Relaxed surfaces of Co2Ti3Ga3 (P-4m2)

Miller indices refer to the conventional cell with roughly a = 4.0 Å, c = 6.8 Å. A slab's termination, or an adsorbate's site, needn't be the most stable one. Unless it was free, the lattice is the bulk crystal's, which may come from another functional.

A (001) slab (4 Co, 6 Ga and 6 Ti atoms), relaxed in RPBE with the first 8 atoms held:
16
Lattice="3.8792 0 0 0 3.8792 0 0 0 28.0788" pbc="T T F"
Ga 0 1.94 6.104
Ti 1.94 0 6.17
Co 1.94 1.94 7.748
Co 0 0 7.753
Ga 1.94 0 9.432
Ti 0 1.94 9.45
Ti 0 0 11.666
Ga 1.94 1.94 11.666
Ti 1.94 0 13.931
Ga 0 1.94 13.904
Co 0 0 15.568
Co 1.94 1.94 15.563
Ti 0 1.94 17.215
Ga 1.94 0 17.255
Ti 0 0 19.402
Ga 1.94 1.94 19.441

A (001) slab with C added as an adsorbate (1 C, 16 Co, 24 Ga and 24 Ti atoms), relaxed in RPBE with the first 32 atoms held:
65
Lattice="7.7584 0 0 0 7.7584 0 0 0 28.0788" pbc="T T F"
Ga 0 1.94 6.104
Ga 3.879 1.94 6.104
Ga 0 5.819 6.104
Ga 3.879 5.819 6.104
Ti 1.94 0 6.17
Ti 5.819 0 6.17
Ti 1.94 3.879 6.17
Ti 5.819 3.879 6.17
Co 1.94 1.94 7.748
Co 5.819 1.94 7.748
Co 1.94 5.819 7.748
Co 5.819 5.819 7.748
Co 0 0 7.753
Co 3.879 0 7.753
Co 0 3.879 7.753
Co 3.879 3.879 7.753
Ga 1.94 0 9.432
Ga 5.819 0 9.432
Ti 0 1.94 9.45
Ti 3.879 1.94 9.45
Ga 1.94 3.879 9.432
Ga 5.819 3.879 9.432
Ti 0 5.819 9.45
Ti 3.879 5.819 9.45
Ti 0 0 11.666
Ti 3.879 0 11.666
Ga 1.94 1.94 11.666
Ga 5.819 1.94 11.666
Ti 0 3.879 11.666
Ti 3.879 3.879 11.666
Ga 1.94 5.819 11.666
Ga 5.819 5.819 11.666
Ti 1.939 0.003 13.927
Ti 5.827 0.003 13.927
Ga 0.003 1.94 13.911
Ga 3.883 1.94 13.91
Ti 1.939 3.876 13.927
Ti 5.827 3.876 13.927
Ga 0.004 5.819 13.905
Ga 3.883 5.819 13.898
Co 0.004 0.002 15.575
Co 3.884 0.003 15.554
Co 1.941 1.94 15.579
Co 5.824 1.94 15.58
Co 0.004 3.877 15.575
Co 3.884 3.876 15.554
Co 1.945 5.819 15.555
Co 5.822 5.819 15.556
Ti 0.004 1.94 17.246
Ti 3.883 1.94 17.218
Ga 1.949 3.884 17.248
Ga 5.817 3.884 17.249
Ti 0.004 5.819 17.187
Ti 3.883 5.819 17.187
Ga 1.949 7.754 17.248
Ga 5.817 7.753 17.249
C 0.004 1.94 19.45
Ti 0.004 3.95 19.441
Ti 3.883 3.905 19.399
Ga 1.983 5.819 19.417
Ga 5.783 5.819 19.413
Ti 0.004 7.688 19.441
Ti 3.883 7.732 19.399
Ga 2.06 1.94 19.669
Ga 5.706 1.94 19.666

A (001) slab with O added as an adsorbate (16 Co, 24 Ga, 1 O and 24 Ti atoms), relaxed in RPBE with the first 32 atoms held:
65
Lattice="7.7584 0 0 0 7.7584 0 0 0 28.0788" pbc="T T F"
Ga 0 1.94 6.104
Ga 3.879 1.94 6.104
Ga 0 5.819 6.104
Ga 3.879 5.819 6.104
Ti 1.94 0 6.17
Ti 5.819 0 6.17
Ti 1.94 3.879 6.17
Ti 5.819 3.879 6.17
Co 1.94 1.94 7.748
Co 5.819 1.94 7.748
Co 1.94 5.819 7.748
Co 5.819 5.819 7.748
Co 0 0 7.753
Co 3.879 0 7.753
Co 0 3.879 7.753
Co 3.879 3.879 7.753
Ga 1.94 0 9.432
Ga 5.819 0 9.432
Ti 0 1.94 9.45
Ti 3.879 1.94 9.45
Ga 1.94 3.879 9.432
Ga 5.819 3.879 9.432
Ti 0 5.819 9.45
Ti 3.879 5.819 9.45
Ti 0 0 11.666
Ti 3.879 0 11.666
Ga 1.94 1.94 11.666
Ga 5.819 1.94 11.666
Ti 0 3.879 11.666
Ti 3.879 3.879 11.666
Ga 1.94 5.819 11.666
Ga 5.819 5.819 11.666
Ti 1.94 0 13.927
Ti 5.819 0.001 13.929
Ga 0 1.937 13.901
Ga 3.879 1.937 13.901
Ti 1.94 3.878 13.925
Ti 5.819 3.877 13.927
Ga 0 5.82 13.901
Ga 3.879 5.82 13.901
Co 3.902 3.878 15.545
Co 7.736 3.878 15.545
Co 3.887 0 15.56
Co 7.75 0 15.56
Co 1.94 1.934 15.555
Co 5.819 1.924 15.573
Co 1.94 5.824 15.554
Co 5.819 5.833 15.573
Ga 1.94 3.878 17.108
Ga 5.819 3.873 17.215
Ti 3.894 5.826 17.24
Ti 7.743 5.826 17.24
Ga 1.94 7.756 17.204
Ga 5.819 0.002 17.293
Ti 3.886 1.927 17.254
Ti 7.751 1.927 17.254
Ga 1.94 2.292 19.285
Ga 1.94 5.473 19.253
Ti 4.083 3.885 19.414
Ti 7.555 3.885 19.414
Ga 5.819 1.745 19.505
Ga 5.819 6.012 19.505
Ti 0.3 0.001 19.553
Ti 3.58 0.001 19.553
O 1.94 0.044 20.528

A (001) slab (16 Co, 24 Ga and 24 Ti atoms), relaxed in RPBE with the first 32 atoms held:
64
Lattice="7.7584 0 0 0 7.7584 0 0 0 28.0788" pbc="T T F"
Ga 0 1.94 6.104
Ga 3.879 1.94 6.104
Ga 0 5.819 6.104
Ga 3.879 5.819 6.104
Ti 1.94 0 6.17
Ti 5.819 0 6.17
Ti 1.94 3.879 6.17
Ti 5.819 3.879 6.17
Co 1.94 1.94 7.748
Co 5.819 1.94 7.748
Co 1.94 5.819 7.748
Co 5.819 5.819 7.748
Co 0 0 7.753
Co 3.879 0 7.753
Co 0 3.879 7.753
Co 3.879 3.879 7.753
Ga 1.94 0 9.432
Ga 5.819 0 9.432
Ti 0 1.94 9.45
Ti 3.879 1.94 9.45
Ga 1.94 3.879 9.432
Ga 5.819 3.879 9.432
Ti 0 5.819 9.45
Ti 3.879 5.819 9.45
Ti 0 0 11.666
Ti 3.879 0 11.666
Ga 1.94 1.94 11.666
Ga 5.819 1.94 11.666
Ti 0 3.879 11.666
Ti 3.879 3.879 11.666
Ga 1.94 5.819 11.666
Ga 5.819 5.819 11.666
Ti 1.94 0 13.933
Ti 5.819 0 13.931
Ga 0 1.94 13.904
Ga 3.879 1.94 13.904
Ti 1.94 3.879 13.932
Ti 5.819 3.879 13.932
Ga 0 5.818 13.904
Ga 3.879 5.818 13.904
Co 0 0 15.566
Co 3.879 0 15.566
Co 1.94 1.938 15.564
Co 5.819 1.938 15.563
Co 0 3.879 15.568
Co 3.879 3.879 15.568
Co 1.94 5.819 15.564
Co 5.819 5.819 15.563
Ti 0 1.937 17.214
Ti 3.879 1.937 17.214
Ti -0.001 5.82 17.214
Ti 3.88 5.82 17.214
Ga 1.94 -0.001 17.257
Ga 5.819 0 17.257
Ga 1.94 3.879 17.254
Ga 5.819 3.879 17.254
Ti 0.001 0 19.403
Ti 3.878 0 19.403
Ga 1.94 1.941 19.439
Ga 5.819 1.938 19.438
Ti 0 3.879 19.4
Ti 3.88 3.879 19.4
Ga 1.94 5.816 19.437
Ga 5.819 5.82 19.439
